Relaxed structures from a DFT study of these cases:
- an O vacancy with added 2 H near the interface of amorphous SiO2 on amorphous InGaZnO4 (model 2)
- an O vacancy near the interface of amorphous SiO2 on amorphous InGaZnO4 (model 2)

They can include metastable forms and reference structures, such as a clean host or a free molecule. Learned potentials proposed many of the starting structures, and made any amorphous part.

A periodic cell (Ga20H2In20O149Si35Zn20, charge +2), relaxed in r2SCAN:
246
Lattice="11 0 0 0 11 0 0 0 26.7144" pbc="T T T"
O 4.789 3.194 0.005
In 0.032 9.033 0.028
In 8.458 5.848 0.102
O 3.556 9.075 0.102
Zn 9.066 1.175 0.224
O 7.039 1.498 0.191
Zn 10.779 3.531 0.594
O 7.274 4.004 0.571
O 6.711 6.942 0.716
Zn 5.917 0.2 0.939
O 6.818 9.513 0.892
O 9.777 10.546 0.972
Ga 2.576 10.52 1.058
Zn 2.72 7.577 1.209
O 9.756 7.798 1.253
Zn 2.401 2.545 1.718
O 3.975 6.241 1.715
O 4.253 0.058 1.77
O 9.62 2.434 1.839
O 1.499 9.169 1.796
O 1.072 4.076 2.01
O 1.64 0.841 2.132
O 9.115 5.347 2.109
In 8.515 9.231 2.218
Zn 10.732 6.575 2.344
Zn 10.6 0.705 2.419
In 7.927 3.459 2.576
In 5.75 6.665 2.574
O 1.497 6.827 2.962
O 3.499 3.293 3.065
In 2.835 5.235 3.178
O 6.628 2.03 3.363
O 7.486 7.657 3.425
Ga 4.59 10.254 3.424
O 8.963 10.82 3.51
O 6.778 5.086 3.648
Ga 1.688 8.575 3.609
In 0.053 3.545 3.732
O 3.587 8.734 3.721
Ga 8.516 6.009 3.832
O 6.381 10.201 3.77
Zn 4.85 2.382 4.041
Zn 1.957 0.763 4.162
O 0.236 1.608 4.314
Ga 7.398 0.682 4.386
O 9.185 4.09 4.41
O 10.06 6.803 4.438
O 3.872 0.603 4.471
O 4.443 6.232 4.463
O 0.968 9.967 4.605
Zn 10.093 0.062 5.111
O 1.524 4.617 5.084
Zn 6.908 8.688 5.077
Ga 5.774 5.15 5.326
Ga 3.752 7.684 5.49
O 8.654 1.364 5.624
O 1.839 7.733 5.586
O 4.61 3.64 5.659
O 5.05 8.987 5.995
Ga 2.784 3.609 6.07
In 0.242 6.311 6.084
O 6.709 6.772 6.107
O 8.308 9.589 6.085
O 6.167 0.984 6.215
O 2.488 1.785 6.363
In 9.056 3.276 6.407
O 7.072 4.264 6.423
Ga 1.124 9.409 6.443
In 4.32 0.033 6.475
O 10.97 10.878 6.88
O 9.578 5.314 7.138
O 4.056 6.653 7.144
Zn 7.848 0.418 7.224
Zn 6.142 2.715 7.205
Ga 0.893 1.388 7.274
Ga 7.791 5.848 7.305
O 2.704 9.851 7.28
O 10.911 2.936 7.385
Zn 5.66 7.763 7.491
O 10.868 8.283 7.46
Ga 9.08 8.867 7.541
O 2.675 4.084 7.886
O 8.049 2.295 8.112
O 1.136 6.15 8.181
Ga 2.998 5.929 8.397
O 8.231 7.469 8.42
Zn 0.591 4.311 8.496
O 4.486 0.546 8.579
Zn 3.343 2.33 8.639
O 8.39 10.193 8.738
O 1.651 1.235 8.954
O 5.407 3.059 8.97
O 7.058 5.388 9.031
O 5.424 8.666 9.103
Ga 0.553 7.725 9.236
In 3.578 9.68 9.169
O 2.506 7.789 9.698
Ga 8.543 2.638 9.809
Ga 5.601 4.638 9.865
Ga 8.607 6.105 9.899
Zn 9.808 10.643 10
O 3.857 5.452 10.055
In 7.147 9.018 10.137
O 0.322 9.437 10.111
O 9.993 1.563 10.199
Ga 0.804 1.978 10.341
O 10.314 6.8 10.28
In 5.207 1.347 10.422
O 3.485 2.545 10.612
O 0.995 3.861 10.561
O 9.036 4.311 10.571
O 7.303 2.009 11.073
O 3.396 10.59 11.071
Ga 2.842 4.171 11.24
O 7.788 7.198 11.227
O 6.014 10.541 11.325
Ga 3.218 7.261 11.358
O 8.731 9.73 11.506
O 5.965 4.738 11.702
In 1.435 10.196 11.683
Zn 10.461 4.131 11.823
O 4.909 7.851 11.904
O 0.99 1.207 11.965
In 9.727 7.836 12.196
O 2.389 5.878 12.262
In 7.561 0.315 12.46
Zn 6.976 3.384 12.553
In 6.339 6.553 12.633
O 2.413 8.558 12.611
In 4.39 9.73 12.719
O 3.062 3.508 12.957
Zn 1.042 7.165 13.304
H 10.172 10.464 13.342
O 6.261 1.847 13.414
O 0.029 9.942 13.37
O 10.616 3.35 13.627
In 1.587 2.199 13.659
O 8.266 4.329 13.891
H 8.236 5.346 13.948
O 8.058 6.861 13.926
O 8.806 0.11 14.028
O 5.406 10.615 14.245
In 3.162 5.07 14.26
O 2.033 0.281 14.351
O 5.061 6.172 14.352
Si 5.502 1.172 14.685
Si 9.523 3.698 14.819
Si 0.868 10.316 14.805
O 4.052 1.816 14.996
O 1.954 6.544 15.073
O 1.974 3.394 15.341
Si 8.041 7.601 15.395
O 9.025 8.871 15.397
O 3.905 8.276 15.451
O 1.345 8.951 15.465
Si 9.16 10.485 15.475
Si 5.144 7.247 15.606
O 6.505 8.092 15.569
O 8.86 2.489 15.658
O 10.708 10.913 15.735
O 10.092 4.806 15.862
Si 2.402 7.856 15.947
O 6.353 1.558 16.007
Si 3.268 2.745 16.056
O 4.227 4.081 16.21
Si 7.837 1.63 16.629
O 8.434 6.61 16.596
O 8.336 0.098 16.698
O 4.997 6.419 16.977
Si 9.548 5.594 17.205
O 2.877 1.975 17.374
Si 4.937 4.879 17.452
O 2.432 7.729 17.534
O 6.408 4.33 17.692
O 7.802 2.208 18.122
O 10.637 6.397 18.085
O 8.897 4.565 18.248
O 0.644 0.882 18.364
Si 7.583 3.724 18.633
Si 1.942 1.84 18.678
O 4.006 4.654 18.726
Si 2.611 7.986 19.131
O 1.414 3.271 19.198
O 9.889 9.831 19.258
O 3.07 9.493 19.467
Si 10.847 0.123 19.569
O 2.937 1.137 19.739
Si 10.91 6.646 19.694
O 3.725 7.018 19.752
O 1.207 7.594 19.806
Si 3.895 5.47 20.138
O 7.256 3.801 20.189
O 9.92 1.202 20.364
O 0.138 5.211 20.428
O 9.734 7.493 20.427
Si 2.623 10.713 20.446
Si 1.275 4.061 20.613
Si 9.322 9.05 20.613
O 1.024 10.623 20.575
O 2.667 4.825 20.948
O 5.269 5.373 20.924
O 7.734 9.106 20.972
Si 6.472 4.453 21.454
Si 9.418 0.648 21.816
O 1.021 2.941 21.758
O 9.877 10.043 21.829
O 7.798 0.589 21.927
O 3.275 10.734 21.893
Si 7.26 10.06 22.23
O 5.829 3.237 22.292
O 7.418 5.418 22.289
O 5.669 9.922 22.303
O 10.087 1.582 22.945
Si 4.422 10.66 23.007
Si 0.518 2.319 23.165
O 9.688 5.014 23.415
O 8.83 7.421 23.357
O 4.946 1.09 23.54
Si 8.318 5.885 23.54
Si 5.328 2.642 23.684
O 7.872 9.76 23.708
O 1.428 1.254 24.014
O 3.965 3.373 24.23
O 0.547 3.512 24.241
O 0.997 6.033 24.286
O 3.817 9.859 24.262
Si 8.895 8.684 24.369
Si 10.838 4.922 24.514
O 6.494 2.892 24.794
O 3.295 7.308 24.826
O 10.34 9.181 24.816
O 7.621 5.653 24.949
Si 4.026 8.671 25.324
Si 2.103 6.377 25.409
O 5.623 8.412 25.407
Si 1.231 1.284 25.639
Si 3.487 3.533 25.759
O 8.19 8.214 25.787
O 2.764 4.96 25.972
O 10.289 4.94 26.064
O 10.812 1.85 26.191
O 1.546 10.817 26.24
O 2.41 2.358 26.284
Si 6.405 2.958 26.412
Si 6.756 8.289 26.521
O 1.345 7.173 26.598

A periodic cell (Ga20H2In20O149Si35Zn20, charge +2), relaxed in r2SCAN:
246
Lattice="11 0 0 0 11 0 0 0 26.7144" pbc="T T T"
In 10.984 9.074 0.029
In 8.429 5.85 0.093
Zn 9.024 1.214 0.224
O 6.992 1.525 0.174
O 3.534 9.066 0.172
Zn 10.749 3.559 0.592
O 7.245 4.031 0.571
O 6.732 6.956 0.749
Zn 5.876 0.217 0.915
O 6.778 9.531 0.887
O 9.733 10.586 0.966
Ga 2.538 10.545 1.08
Zn 2.651 7.585 1.228
O 9.723 7.841 1.263
Zn 2.373 2.581 1.703
O 3.947 6.263 1.685
O 4.217 0.111 1.759
O 9.571 2.466 1.809
O 1.429 9.21 1.799
O 1.042 4.119 1.998
O 1.61 0.884 2.133
O 9.1 5.378 2.105
In 8.482 9.271 2.227
Zn 10.71 6.612 2.333
Zn 10.569 0.755 2.412
In 7.907 3.497 2.58
In 5.715 6.697 2.566
O 3.484 3.339 3.024
O 1.476 6.87 2.957
In 2.821 5.272 3.17
O 6.606 2.07 3.354
O 7.456 7.699 3.438
Ga 4.551 10.317 3.419
O 8.941 10.862 3.509
O 6.758 5.126 3.642
Ga 1.629 8.634 3.613
In 0.044 3.626 3.742
O 3.534 8.804 3.699
O 6.345 10.244 3.748
Ga 8.489 6.054 3.82
Zn 4.826 2.439 4.013
Zn 1.916 0.856 4.189
O 0.18 1.677 4.276
Ga 7.378 0.71 4.355
O 9.161 4.125 4.411
O 4.432 6.298 4.409
O 10.041 6.823 4.437
O 3.838 0.675 4.455
O 0.912 10.048 4.598
Zn 10.085 0.148 5.12
O 1.52 4.67 5.092
Zn 6.849 8.734 5.077
Ga 5.734 5.21 5.312
Ga 3.714 7.754 5.435
O 8.606 1.39 5.618
O 4.588 3.688 5.628
O 1.798 7.816 5.552
O 5.006 9.058 5.981
Ga 2.766 3.66 6.126
In 0.252 6.353 6.068
O 6.653 6.808 6.127
O 8.265 9.637 6.059
O 6.125 1.041 6.213
O 2.409 1.837 6.347
In 9.016 3.282 6.389
O 7.059 4.307 6.393
Ga 1.087 9.507 6.427
In 4.261 0.142 6.47
O 10.956 10.981 6.916
O 3.972 6.685 7.025
Zn 6.074 2.789 7.142
O 9.557 5.336 7.144
Zn 7.792 0.462 7.209
O 2.665 9.965 7.248
Ga 7.755 5.87 7.295
Ga 0.884 1.484 7.392
O 10.837 2.991 7.45
O 10.849 8.332 7.389
Zn 5.542 7.788 7.472
Ga 9.059 8.905 7.489
O 2.769 4.146 7.905
O 7.997 2.321 8.144
O 1.014 6.118 8.202
Ga 2.933 5.986 8.339
O 8.254 7.486 8.364
O 4.45 0.64 8.588
Zn 10.949 4.527 8.597
O 8.352 10.222 8.698
Zn 3.3 2.494 8.822
O 5.391 3.184 8.916
O 7.161 5.358 9.049
O 1.658 1.386 9.078
O 5.383 8.706 9.09
In 3.535 9.749 9.124
Ga 0.594 7.831 9.159
O 2.523 7.793 9.442
Ga 8.62 2.761 9.787
Ga 5.615 4.747 9.848
Ga 8.662 6.239 9.824
O 4.071 5.777 9.873
O 0.367 9.581 9.91
Zn 9.8 10.68 9.916
In 7.081 9.155 10.098
In 5.454 1.483 10.247
O 9.945 1.564 10.223
O 9.464 4.448 10.2
O 10.303 7.091 10.337
Ga 0.713 1.924 10.524
O 3.764 2.584 10.798
O 1.073 3.718 10.878
O 7.386 2.226 11.135
Ga 3.42 7.113 11.108
O 7.743 7.289 11.126
O 3.315 10.43 11.058
O 6.038 10.73 11.272
O 8.659 9.845 11.464
Ga 2.783 3.806 11.635
O 6.028 4.827 11.693
In 1.403 9.946 11.658
Zn 10.635 4.622 11.93
O 4.874 7.979 12.002
O 0.914 0.972 12.086
O 2.078 7.96 12.087
In 9.549 8.047 12.161
O 2.955 5.569 12.295
In 7.597 0.443 12.482
Zn 0.965 6.521 12.529
In 6.351 6.673 12.559
Zn 6.94 3.485 12.659
In 4.376 9.906 12.725
O 0.029 9.134 13.219
O 2.751 3.208 13.391
O 6.297 1.997 13.619
O 10.552 3.324 13.718
H 8.368 5.581 13.841
O 8.179 7.212 13.778
O 2.381 10.254 13.788
In 1.13 1.878 13.887
O 8.323 4.587 13.855
O 8.946 0.565 13.959
O 5.743 10.576 14.104
In 3.484 4.901 14.247
O 5.299 6.024 14.339
Si 1.032 9.63 14.415
Si 5.707 1.051 14.803
Si 9.508 3.863 14.822
O 0.17 10.846 15.114
O 8.98 9.219 15.241
Si 9.513 10.754 15.198
O 4.187 1.406 15.258
Si 8.118 7.879 15.293
O 3.897 7.924 15.444
O 1.279 8.479 15.525
Si 5.275 7.072 15.611
O 6.522 8.072 15.571
O 1.727 2.458 15.718
O 8.667 2.818 15.681
O 2.18 6.034 15.656
O 10.169 4.933 15.887
H 1.355 5.589 15.922
O 6.637 1.173 16.123
Si 3.242 2.333 16.177
O 4.033 3.861 16.153
Si 2.471 7.63 16.156
O 8.656 6.916 16.449
O 9.117 0.419 16.615
Si 8.087 1.655 16.655
O 5.186 6.134 16.91
Si 9.489 5.734 17.17
Si 4.779 4.653 17.434
O 3.205 1.896 17.707
O 2.596 7.781 17.714
O 6.076 3.858 17.886
O 8.498 4.81 18.017
O 8.017 2.219 18.158
O 10.605 6.344 18.16
O 0.775 0.781 18.429
Si 7.517 3.678 18.628
O 3.71 4.8 18.603
Si 2.033 1.777 18.82
O 1.41 3.214 19.223
Si 2.647 8 19.33
O 9.895 9.784 19.286
Si 10.875 0.065 19.598
O 3.098 9.499 19.667
Si 10.898 6.622 19.765
O 1.193 7.575 19.859
O 2.892 1.145 20.034
O 3.728 7.02 19.979
Si 3.854 5.425 20.113
O 7.44 3.787 20.22
O 9.943 1.165 20.355
O 0.151 5.178 20.463
O 9.715 7.466 20.482
Si 1.277 4.011 20.637
Si 9.292 9.029 20.644
O 5.321 5.186 20.654
O 0.98 10.535 20.669
Si 2.575 10.688 20.651
O 2.686 4.746 20.981
O 7.695 9.094 20.972
Si 6.523 4.431 21.405
Si 9.389 0.642 21.802
O 0.99 2.901 21.769
O 7.766 0.591 21.876
O 9.821 10.03 21.859
O 3.164 10.654 22.117
Si 7.219 10.072 22.217
O 5.859 3.258 22.279
O 7.331 5.499 22.267
O 5.623 9.954 22.299
O 10.032 1.579 22.941
Si 4.426 10.684 23.1
Si 0.463 2.315 23.179
O 8.786 7.465 23.347
O 9.619 5.05 23.392
O 4.957 1.139 23.527
Si 8.255 5.934 23.524
Si 5.331 2.69 23.675
O 7.816 9.793 23.707
O 1.382 1.268 24.025
O 3.958 3.417 24.204
O 0.478 3.537 24.216
O 0.935 6.063 24.271
Si 8.855 8.726 24.367
O 3.917 9.957 24.433
Si 10.775 4.948 24.49
O 6.487 2.945 24.79
O 3.203 7.391 24.809
O 10.3 9.226 24.809
O 7.57 5.698 24.937
Si 2.041 6.419 25.394
Si 4.005 8.677 25.395
O 5.579 8.314 25.451
Si 1.209 1.308 25.651
Si 3.461 3.577 25.733
O 8.163 8.247 25.784
O 2.732 5.004 25.927
O 10.24 4.956 26.044
O 10.792 1.877 26.196
O 1.533 10.841 26.246
O 2.386 2.4 26.261
Si 6.374 2.992 26.408
Si 6.74 8.29 26.538
O 1.283 7.192 26.597
O 4.759 3.242 26.697

A periodic cell (Ga20H2In20O149Si35Zn20, charge +3, net moment 1 μB), relaxed in r2SCAN:
246
Lattice="11 0 0 0 11 0 0 0 26.7144" pbc="T T T"
In 10.985 8.979 0.012
In 8.393 5.824 0.105
O 3.468 9.046 0.051
Zn 9.03 1.115 0.212
O 6.997 1.46 0.163
Zn 10.731 3.497 0.581
O 7.227 3.957 0.562
O 6.623 6.9 0.724
Zn 5.866 0.168 0.902
O 6.734 9.46 0.913
O 9.727 10.482 0.974
Ga 2.533 10.464 1.068
Zn 2.694 7.529 1.174
O 9.711 7.722 1.232
Zn 2.378 2.478 1.704
O 3.91 6.201 1.752
O 1.485 9.091 1.822
O 4.228 10.967 1.778
O 9.601 2.373 1.859
O 1.044 4.013 2.006
O 9.072 5.284 2.105
O 1.617 0.777 2.16
In 8.458 9.14 2.194
Zn 10.696 6.52 2.336
Zn 10.568 0.61 2.42
In 7.879 3.386 2.546
In 5.7 6.598 2.598
O 1.432 6.748 3.048
O 3.474 3.218 3.065
In 2.784 5.154 3.188
O 6.617 1.924 3.352
O 7.442 7.573 3.442
Ga 4.572 10.169 3.428
O 8.953 10.681 3.523
Ga 1.685 8.509 3.625
In 10.989 3.415 3.678
O 6.738 4.997 3.655
Ga 8.475 5.926 3.819
O 3.578 8.649 3.777
O 6.35 10.091 3.838
Zn 4.833 2.288 4.016
Zn 1.921 0.697 4.216
Ga 7.405 0.565 4.34
O 0.164 1.493 4.312
O 9.139 3.981 4.391
O 10.001 6.736 4.443
O 3.856 0.522 4.474
O 4.423 6.127 4.509
O 0.97 9.866 4.678
O 1.507 4.489 5.096
Zn 6.91 8.586 5.134
Zn 10.092 10.916 5.144
Ga 5.761 5.031 5.339
Ga 3.752 7.576 5.537
O 8.611 1.184 5.635
O 4.605 3.506 5.666
O 1.845 7.631 5.662
In 0.288 6.191 5.971
Ga 2.764 3.438 6.072
O 5.038 8.87 6.078
O 6.709 6.67 6.155
O 8.334 9.448 6.163
O 6.128 0.894 6.285
O 2.386 1.625 6.343
In 8.998 3.091 6.343
O 7.078 4.157 6.444
Ga 1.152 9.318 6.52
In 4.292 10.953 6.477
O 9.649 5.166 7.02
O 10.951 10.766 6.959
Zn 7.786 0.261 7.241
Zn 6.085 2.629 7.244
O 3.999 6.547 7.226
Ga 7.865 5.746 7.271
Ga 0.849 1.303 7.38
O 10.798 2.795 7.438
O 2.716 9.805 7.356
Zn 5.639 7.609 7.548
O 10.98 8.194 7.596
Ga 9.19 8.792 7.604
O 2.728 3.864 7.878
O 7.989 2.154 8.146
Ga 2.937 5.636 8.362
O 1.092 5.959 8.397
O 8.533 7.253 8.391
Zn 10.918 4.399 8.458
O 4.491 0.507 8.625
Zn 3.287 2.196 8.782
O 8.394 10.059 8.803
O 5.332 3.045 9.024
O 7.093 5.373 8.991
O 1.578 1.197 9.09
O 5.516 8.565 9.151
In 3.697 9.589 9.184
Ga 0.65 7.594 9.356
Ga 8.589 2.62 9.788
Ga 5.657 4.656 9.832
O 2.531 7.832 9.82
Ga 8.628 6.111 9.893
O 9.434 4.331 10.035
O 3.864 5.394 10.043
Zn 9.809 10.63 10.009
O 9.98 1.518 10.317
In 7.108 9.083 10.309
O 0.149 9.225 10.299
In 5.376 1.32 10.384
Ga 0.757 2.002 10.506
O 10.484 6.638 10.683
O 3.532 2.311 10.87
O 1.222 3.773 10.878
O 7.331 2.168 11.114
O 3.554 10.454 11.122
O 7.91 7.252 11.185
Ga 3.068 4.143 11.294
Ga 3.411 7.184 11.367
O 6.134 10.637 11.446
Zn 10.754 4.825 11.539
In 1.575 10.076 11.529
O 6.074 4.889 11.589
O 8.743 9.851 11.593
O 1.145 1.085 12.033
O 5.08 7.798 12.013
In 9.723 8.083 12.22
O 2.528 5.791 12.321
In 7.74 0.521 12.516
O 2.485 8.422 12.583
Zn 6.663 3.465 12.675
In 6.695 6.504 12.786
O 3.964 3.623 12.905
In 4.444 9.639 12.887
In 2.785 1.841 13.053
H 10.493 10.585 13.204
O 0.171 9.833 13.265
Zn 1.307 7.098 13.403
O 6.31 1.828 13.549
O 10.372 4.088 13.52
O 7.915 4.812 13.568
O 9.321 0.675 13.799
O 8.333 7.575 13.841
H 0.181 3.74 13.949
O 2.576 10.847 13.919
In 3.464 5.111 14.206
O 5.311 6.221 14.411
O 5.546 10.554 14.356
Si 9.056 4.308 14.592
Si 1.237 10.232 14.569
O 2.03 3.133 14.669
Si 5.635 1.085 14.839
O 4.133 1.717 15.109
O 2.134 6.455 15.127
Si 9.624 0.08 15.276
O 8.452 2.994 15.297
O 8.978 9.604 15.283
O 0.255 0.159 15.425
Si 8.227 8.198 15.357
O 1.483 8.882 15.393
O 4.033 8.234 15.529
Si 5.329 7.259 15.687
O 6.629 8.184 15.671
O 9.688 5.181 15.801
Si 3.056 2.714 15.851
Si 2.526 7.8 15.995
O 6.521 1.409 16.15
O 3.911 4.118 16.158
Si 7.988 2.017 16.514
O 9.046 0.821 16.558
O 8.901 7.435 16.589
O 5.114 6.321 16.985
O 2.413 2.113 17.147
Si 9.315 5.999 17.177
Si 4.656 4.843 17.46
O 2.465 7.692 17.578
O 5.897 3.95 17.884
O 8.087 2.692 17.958
O 8.084 5.318 17.963
O 10.517 6.191 18.22
O 0.427 0.884 18.342
Si 1.71 1.865 18.583
Si 7.37 3.998 18.568
O 3.584 4.871 18.629
O 1.24 3.265 19.223
Si 2.524 7.985 19.191
O 9.8 9.796 19.297
O 2.828 1.138 19.503
O 2.947 9.51 19.461
Si 10.706 0.127 19.589
Si 10.817 6.586 19.783
O 1.091 7.572 19.778
O 3.605 7.071 19.947
Si 3.734 5.481 20.145
O 7.333 3.939 20.164
O 9.766 1.179 20.395
Si 2.534 10.791 20.371
O 9.65 7.458 20.491
O 0.066 5.19 20.577
O 0.94 10.715 20.573
Si 1.181 4.01 20.668
O 5.187 5.245 20.734
Si 9.239 9.018 20.653
O 2.589 4.751 21.001
O 7.649 9.07 20.995
Si 6.416 4.461 21.409
O 0.95 2.85 21.772
O 3.241 10.886 21.797
Si 9.307 0.615 21.854
O 9.794 10.017 21.862
O 7.69 0.549 21.971
O 5.807 3.217 22.243
Si 7.154 10.016 22.245
O 7.242 5.475 22.318
O 5.561 9.877 22.274
O 9.991 1.535 22.983
Si 4.336 10.669 22.953
Si 0.43 2.26 23.183
O 9.553 4.963 23.425
O 8.765 7.388 23.386
O 4.917 1.064 23.526
Si 5.301 2.621 23.641
Si 8.201 5.869 23.555
O 7.754 9.709 23.727
O 1.355 1.206 24.027
O 3.932 3.344 24.196
O 0.451 3.475 24.234
O 3.709 9.831 24.184
O 0.891 5.996 24.282
Si 8.803 8.659 24.386
Si 10.73 4.88 24.501
O 6.461 2.87 24.762
O 3.201 7.284 24.784
O 10.245 9.174 24.827
O 7.514 5.641 24.971
Si 3.935 8.655 25.265
Si 2.027 6.333 25.378
O 5.534 8.397 25.396
Si 1.179 1.24 25.649
Si 3.443 3.495 25.724
O 8.104 8.185 25.809
O 2.711 4.921 25.931
O 10.206 4.897 26.063
O 10.764 1.813 26.205
O 2.369 2.316 26.271
O 1.478 10.776 26.267
Si 6.363 2.923 26.378
Si 6.657 8.248 26.522
O 1.292 7.119 26.597
O 4.745 3.156 26.687

A periodic cell (Ga20H2In20O149Si35Zn20, charge +1, net moment 1 μB), relaxed in r2SCAN:
246
Lattice="11 0 0 0 11 0 0 0 26.7144" pbc="T T T"
In 10.985 8.986 0.04
O 6.985 1.458 0.129
In 8.395 5.83 0.128
O 3.462 9.043 0.057
Zn 9.023 1.117 0.22
Zn 10.705 3.494 0.611
O 7.222 3.96 0.552
O 6.626 6.915 0.724
O 6.749 9.481 0.908
Zn 5.883 0.195 0.95
O 9.73 10.486 0.978
Ga 2.53 10.472 1.077
Zn 2.677 7.522 1.202
O 9.703 7.723 1.24
Zn 2.35 2.49 1.722
O 3.932 6.197 1.726
O 9.547 2.354 1.802
O 1.47 9.106 1.818
O 4.228 10.974 1.772
O 1.019 4.008 2.018
O 9.072 5.278 2.104
O 1.618 0.785 2.152
In 8.459 9.157 2.223
Zn 10.553 0.647 2.438
Zn 10.691 6.526 2.364
In 7.879 3.381 2.559
In 5.704 6.609 2.608
O 3.515 3.244 3
O 1.468 6.765 2.974
In 2.812 5.168 3.194
O 6.609 1.906 3.328
O 7.464 7.569 3.445
Ga 4.578 10.172 3.425
O 8.946 10.707 3.531
O 6.741 4.996 3.648
Ga 1.694 8.51 3.637
O 3.594 8.647 3.732
In 0.036 3.488 3.769
Ga 8.485 5.913 3.839
O 6.364 10.091 3.801
Zn 4.826 2.293 4
Zn 1.92 0.72 4.238
O 0.153 1.522 4.263
Ga 7.378 0.577 4.389
O 9.129 3.984 4.39
O 10.049 6.691 4.428
O 3.868 0.525 4.467
O 4.433 6.14 4.488
O 0.967 9.896 4.652
O 1.542 4.522 5.083
Zn 6.91 8.592 5.128
Zn 10.092 10.952 5.144
Ga 5.758 5.031 5.338
Ga 3.763 7.587 5.532
O 8.626 1.218 5.637
O 4.604 3.509 5.623
O 1.862 7.664 5.59
O 5.053 8.882 6.049
Ga 2.777 3.455 6.082
In 0.294 6.24 6.053
O 6.707 6.665 6.131
O 8.327 9.476 6.139
O 6.158 0.885 6.241
O 2.364 1.64 6.272
In 9.001 3.121 6.37
O 7.059 4.152 6.446
Ga 1.147 9.353 6.496
In 4.304 10.957 6.481
O 10.97 10.805 6.942
O 9.61 5.195 7.054
O 4.029 6.554 7.192
Zn 7.821 0.283 7.263
Zn 6.11 2.608 7.258
Ga 7.826 5.748 7.292
O 2.727 9.781 7.33
Ga 0.866 1.343 7.376
O 10.843 2.857 7.385
Zn 5.657 7.63 7.545
O 10.943 8.173 7.479
Ga 9.16 8.794 7.586
O 2.804 3.88 7.872
O 8.02 2.161 8.147
O 1.122 5.97 8.227
Ga 2.975 5.668 8.368
O 8.422 7.307 8.394
Zn 10.907 4.425 8.498
O 4.5 0.484 8.604
Zn 3.346 2.229 8.815
O 8.421 10.069 8.801
O 5.37 2.991 9.035
O 7.123 5.331 9.014
O 1.621 1.276 9.061
O 5.552 8.576 9.149
In 3.699 9.555 9.181
Ga 0.673 7.61 9.272
O 2.582 7.715 9.746
Ga 8.617 2.591 9.81
Ga 5.68 4.608 9.85
Ga 8.675 6.109 9.875
O 3.901 5.352 10.032
O 0.366 9.336 10.049
Zn 9.872 10.561 10.015
O 9.461 4.293 10.052
O 10.008 1.472 10.289
In 7.192 8.994 10.313
In 5.381 1.234 10.411
O 10.494 6.636 10.425
Ga 0.763 2.017 10.492
O 1.236 3.796 10.833
O 3.577 2.314 10.901
O 7.366 2.099 11.125
O 3.583 10.456 11.111
O 7.954 7.159 11.245
Ga 3.079 4.149 11.298
Ga 3.376 7.187 11.382
Zn 10.829 4.936 11.499
In 1.58 10.08 11.534
O 6.186 10.538 11.468
O 6.077 4.815 11.614
O 8.854 9.737 11.607
O 1.17 1.103 12.012
O 5.06 7.742 12.023
O 2.48 5.791 12.295
In 9.736 7.904 12.433
In 7.795 0.432 12.491
O 2.476 8.427 12.579
Zn 6.735 3.399 12.672
In 6.648 6.452 12.8
O 3.932 3.662 12.942
In 4.473 9.618 12.867
In 2.814 1.84 13.041
H 10.53 10.656 13.198
Zn 1.102 7.111 13.301
O 0.211 9.925 13.276
O 6.339 1.769 13.547
O 10.371 4.024 13.549
O 7.916 4.781 13.601
O 9.29 0.685 13.848
O 8.113 7.601 13.924
H 0.181 3.672 13.973
O 2.591 10.89 13.973
In 3.405 5.175 14.191
O 5.516 10.521 14.399
O 5.285 6.248 14.48
Si 9.073 4.28 14.605
Si 1.236 10.287 14.588
O 2 3.091 14.682
Si 5.643 1.059 14.839
O 4.169 1.747 15.128
O 2.053 6.494 15.078
Si 9.607 0.064 15.306
O 8.944 9.591 15.32
O 8.464 2.992 15.36
Si 8.123 8.219 15.426
O 1.449 8.94 15.428
O 0.233 0.178 15.468
O 3.977 8.239 15.578
Si 3.055 2.714 15.837
O 9.691 5.184 15.807
Si 5.278 7.283 15.754
O 6.556 8.235 15.867
Si 2.453 7.808 15.968
O 6.525 1.378 16.162
O 3.857 4.147 16.163
Si 7.981 1.99 16.539
O 9.037 0.794 16.607
O 8.858 7.431 16.617
O 5.052 6.335 17.052
O 2.445 2.109 17.159
Si 9.299 5.996 17.169
Si 4.623 4.836 17.458
O 2.372 7.654 17.561
O 5.882 3.947 17.85
O 8.05 2.656 17.997
O 8.086 5.293 17.971
O 10.498 6.195 18.223
O 0.438 0.884 18.348
Si 1.727 1.863 18.577
Si 7.343 3.986 18.555
O 3.589 4.81 18.669
O 1.245 3.259 19.226
Si 2.484 7.968 19.156
O 9.801 9.795 19.299
O 2.913 9.495 19.43
O 2.829 1.128 19.515
Si 10.708 0.128 19.585
Si 10.795 6.577 19.782
O 1.072 7.561 19.805
O 3.581 7.063 19.905
O 7.281 3.956 20.155
Si 3.716 5.481 20.152
O 9.766 1.178 20.392
Si 2.527 10.77 20.36
O 9.633 7.455 20.496
O 0.039 5.176 20.571
O 0.934 10.71 20.578
Si 1.168 4.008 20.666
Si 9.236 9.018 20.653
O 5.156 5.287 20.793
O 2.561 4.771 21.016
O 7.647 9.077 20.997
Si 6.394 4.476 21.417
O 0.943 2.843 21.766
O 3.244 10.84 21.783
Si 9.309 0.617 21.852
O 9.793 10.018 21.862
O 7.691 0.553 21.967
O 5.787 3.221 22.235
O 7.245 5.467 22.328
O 5.57 9.875 22.288
Si 7.161 10.02 22.253
O 9.989 1.539 22.981
Si 4.332 10.661 22.954
Si 0.43 2.262 23.185
O 9.561 4.975 23.425
O 8.755 7.396 23.381
O 4.9 1.07 23.503
Si 5.285 2.626 23.636
Si 8.205 5.873 23.563
O 7.773 9.721 23.729
O 1.356 1.208 24.02
O 3.917 3.348 24.187
O 0.456 3.486 24.22
O 3.711 9.832 24.189
O 0.896 6.001 24.278
Si 8.812 8.66 24.394
Si 10.735 4.886 24.509
O 6.452 2.88 24.745
O 3.208 7.289 24.776
O 10.258 9.158 24.834
O 7.526 5.647 24.98
Si 3.936 8.658 25.279
Si 2.031 6.345 25.378
O 5.538 8.409 25.4
Si 1.179 1.245 25.649
Si 3.436 3.5 25.722
O 8.103 8.193 25.805
O 2.712 4.93 25.921
O 10.207 4.896 26.062
O 10.762 1.818 26.184
O 2.365 2.325 26.256
O 1.489 10.782 26.257
Si 6.362 2.929 26.369
Si 6.662 8.265 26.53
O 1.295 7.132 26.586
O 4.745 3.163 26.667
